Relaxed surfaces of Ta3Ti2Au2 (I4/mmm)

Miller indices refer to the conventional cell with roughly a = 3.3 Å, c = 22.5 Å. A slab's termination, or an adsorbate's site, needn't be the most stable one. Unless it was free, the lattice is the bulk crystal's, which may come from another functional.

A (001) slab (2 Au, 3 Ta and 2 Ti atoms), relaxed in r2SCAN:
7
Lattice="3.3178 0 0 0 3.3178 0 0 0 24.2203" pbc="T T F"
Au 0 0 7.438
Ti 1.659 1.659 8.915
Ta 0 0 10.497
Ta 1.659 1.659 12.11
Ta 0 0 13.723
Ti 1.659 1.659 15.305
Au 0 0 16.782
